Relaxed structures from a DFT study of P on Ga's site in GaAs (F-43m)

They can include metastable forms, forms that only their symmetry keeps from distorting, and reference structures, such as a clean host or a free molecule. Many lattices were held, and may come from another functional. Learned potentials proposed many of the starting structures, and made any amorphous part.

A supercell with the defect (108 As, 107 Ga and 1 P atoms, charge +2), relaxed in r2SCAN:
216
Lattice="0 0 -17.0037 17.0042 0 0 0 -17.0043 0" pbc="T T T"
Ga 11.345 -11.345 -16.998
Ga 8.502 -8.502 -17.002
Ga 5.659 -5.66 -16.997
Ga 14.159 -14.159 -16.942
Ga 2.846 -2.846 -16.939
As 1.376 -15.63 -15.627
As 7.089 -15.586 -15.585
As 12.729 -15.583 -15.584
As 4.23 -12.775 -15.584
As 9.916 -12.751 -15.588
As 15.583 -12.729 -15.584
As 1.418 -9.915 -15.585
As 7.079 -9.925 -15.589
As 12.751 -9.916 -15.588
As 4.254 -7.088 -15.587
As 9.925 -7.079 -15.589
As 15.586 -7.089 -15.585
As 1.422 -4.277 -15.582
As 7.088 -4.254 -15.587
As 12.775 -4.23 -15.584
As 4.277 -1.422 -15.582
As 9.915 -1.418 -15.585
As 15.63 -1.377 -15.627
Ga 14.16 -16.942 -14.16
Ga 5.671 -14.174 -14.173
Ga 11.318 -14.155 -14.154
Ga 16.941 -14.16 -14.16
Ga 2.831 -11.335 -14.173
Ga 8.499 -11.333 -14.168
Ga 14.155 -11.319 -14.154
Ga 0.001 -8.503 -14.166
Ga 5.672 -8.506 -14.168
Ga 11.333 -8.499 -14.169
Ga 2.851 -5.688 -14.153
Ga 8.506 -5.672 -14.168
Ga 14.174 -5.671 -14.173
Ga 5.688 -2.851 -14.153
Ga 0.064 -2.846 -14.158
Ga 11.335 -2.831 -14.173
Ga 2.846 -0.064 -14.158
Ga 8.503 -0.001 -14.166
As 4.23 -15.584 -12.774
As 9.917 -15.588 -12.751
As 1.42 -12.776 -12.775
As 7.082 -12.755 -12.755
As 4.249 -9.923 -12.754
As 9.918 -9.918 -12.754
As 15.588 -9.917 -12.751
As 1.417 -7.088 -12.75
As 7.087 -7.087 -12.753
As 12.755 -7.082 -12.755
As 9.922 -4.25 -12.754
As 15.584 -4.23 -12.774
As 7.088 -1.417 -12.75
As 12.775 -1.42 -12.774
As 15.584 -15.584 -12.729
As 12.749 -12.749 -12.749
As 4.256 -4.256 -12.748
As 1.422 -1.422 -12.727
Ga 11.345 -17 -11.345
Ga 2.831 -14.174 -11.333
Ga 8.499 -14.17 -11.333
Ga 14.155 -14.155 -11.318
Ga 5.669 -11.337 -11.335
Ga 11.331 -11.331 -11.33
Ga 17 -11.346 -11.345
Ga 2.836 -8.506 -11.332
Ga 8.503 -8.503 -11.334
Ga 14.17 -8.499 -11.333
Ga 0.007 -5.66 -11.344
Ga 5.675 -5.675 -11.329
Ga 11.336 -5.669 -11.335
Ga 2.851 -2.851 -11.316
Ga 8.506 -2.836 -11.332
Ga 14.174 -2.831 -11.333
Ga 0.001 -0.001 -11.313
Ga 5.66 -0.007 -11.344
As 1.418 -15.586 -9.915
As 7.079 -15.589 -9.925
As 12.751 -15.587 -9.917
As 4.249 -12.755 -9.922
As 9.917 -12.753 -9.918
As 15.587 -12.751 -9.917
As 1.415 -9.925 -9.925
As 7.084 -9.92 -9.919
As 12.753 -9.917 -9.918
As 4.251 -7.087 -9.917
As 9.92 -7.085 -9.919
As 15.589 -7.079 -9.925
As 1.417 -4.254 -9.916
As 7.087 -4.251 -9.917
As 12.755 -4.249 -9.922
As 4.254 -1.417 -9.916
As 9.925 -1.415 -9.925
As 15.586 -1.418 -9.915
Ga 0 -14.167 -8.502
Ga 5.671 -14.17 -8.505
Ga 11.333 -14.169 -8.499
Ga 2.835 -11.333 -8.505
Ga 8.502 -11.335 -8.502
Ga 14.169 -11.333 -8.499
Ga 0.002 -8.502 -8.502
Ga 5.67 -8.503 -8.501
Ga 11.335 -8.502 -8.502
Ga 2.836 -5.672 -8.498
Ga 8.503 -5.67 -8.501
Ga 14.17 -5.671 -8.505
Ga 0.001 -2.838 -8.501
Ga 5.672 -2.836 -8.498
Ga 11.333 -2.835 -8.505
Ga 2.838 -0.001 -8.501
Ga 8.502 -0.002 -8.502
Ga 14.167 0 -8.502
As 4.253 -15.588 -7.087
As 9.924 -15.588 -7.08
As 15.585 -15.585 -7.09
As 1.416 -12.751 -7.088
As 7.086 -12.753 -7.087
As 12.754 -12.754 -7.083
As 4.25 -9.918 -7.086
As 9.919 -9.919 -7.085
As 15.588 -9.924 -7.08
As 1.415 -7.079 -7.079
As 7.084 -7.084 -7.085
As 12.753 -7.086 -7.087
As 9.918 -4.25 -7.086
As 15.588 -4.253 -7.087
As 4.249 -4.249 -7.082
As 1.418 -1.418 -7.089
As 7.079 -1.415 -7.079
As 12.751 -1.416 -7.088
Ga 5.659 -17 -5.659
Ga 2.85 -14.155 -5.686
Ga 8.505 -14.169 -5.671
Ga 14.173 -14.173 -5.672
Ga 0.005 -11.345 -5.66
Ga 5.674 -11.331 -5.674
Ga 11.335 -11.335 -5.669
Ga 2.835 -8.499 -5.671
Ga 8.502 -8.502 -5.669
Ga 14.169 -8.505 -5.671
Ga 5.669 -5.669 -5.668
Ga 11.331 -5.674 -5.674
Ga 17 -5.659 -5.659
Ga 2.831 -2.831 -5.669
Ga 8.499 -2.835 -5.671
Ga 14.155 -2.85 -5.686
Ga 0 0 -5.691
Ga 11.345 -0.005 -5.66
As 1.42 -15.583 -4.275
As 7.087 -15.587 -4.253
As 9.921 -12.754 -4.25
As 4.255 -12.749 -4.255
As 1.416 -9.916 -4.253
As 7.086 -9.917 -4.251
As 12.754 -9.921 -4.25
As 9.917 -7.086 -4.251
As 15.587 -7.087 -4.253
As 12.749 -4.255 -4.255
As 9.916 -1.416 -4.253
As 15.583 -1.42 -4.275
As 12.772 -15.583 -4.232
As 15.583 -12.772 -4.233
As 4.249 -7.082 -4.249
As 1.42 -4.23 -4.229
As 7.082 -4.249 -4.249
As 4.229 -1.42 -4.229
Ga 2.844 -16.941 -2.844
Ga 0.062 -14.159 -2.846
Ga 5.686 -14.155 -2.849
Ga 11.332 -14.173 -2.832
Ga 2.85 -11.319 -2.85
Ga 8.505 -11.333 -2.835
Ga 14.173 -11.332 -2.832
Ga 0 -8.502 -2.838
Ga 5.671 -8.499 -2.835
Ga 11.333 -8.505 -2.835
Ga 2.831 -5.671 -2.83
Ga 8.499 -5.671 -2.834
Ga 14.155 -5.686 -2.85
Ga 5.671 -2.831 -2.83
Ga 11.318 -2.85 -2.849
Ga 16.941 -2.844 -2.844
Ga 14.159 -0.062 -2.846
Ga 8.502 0 -2.838
As 4.275 -15.584 -1.421
As 9.914 -15.585 -1.419
As 15.626 -15.626 -1.378
As 7.087 -12.751 -1.417
As 12.772 -12.772 -1.422
As 1.42 -12.729 -1.421
As 4.253 -9.917 -1.417
As 9.924 -9.924 -1.416
As 15.585 -9.915 -1.419
As 1.418 -7.09 -1.418
As 7.079 -7.079 -1.415
As 12.751 -7.087 -1.417
As 9.917 -4.253 -1.417
As 15.584 -4.275 -1.42
As 4.23 -4.23 -1.42
As 1.377 -1.377 -1.374
As 7.089 -1.418 -1.418
As 12.729 -1.42 -1.421
Ga 2.844 -14.16 -0.063
Ga 14.16 -2.844 -0.063
P 17.002 -17.003 -0.002
Ga 8.502 -14.167 0
Ga 0 -11.313 0
Ga 5.659 -11.345 -0.004
Ga 2.838 -8.503 0.001
Ga 14.167 -8.502 0
Ga 0.001 -5.691 0.001
Ga 11.345 -5.659 -0.004
Ga 8.503 -2.838 0.001
Ga 5.691 -0.001 0.001
Ga 11.313 0 0
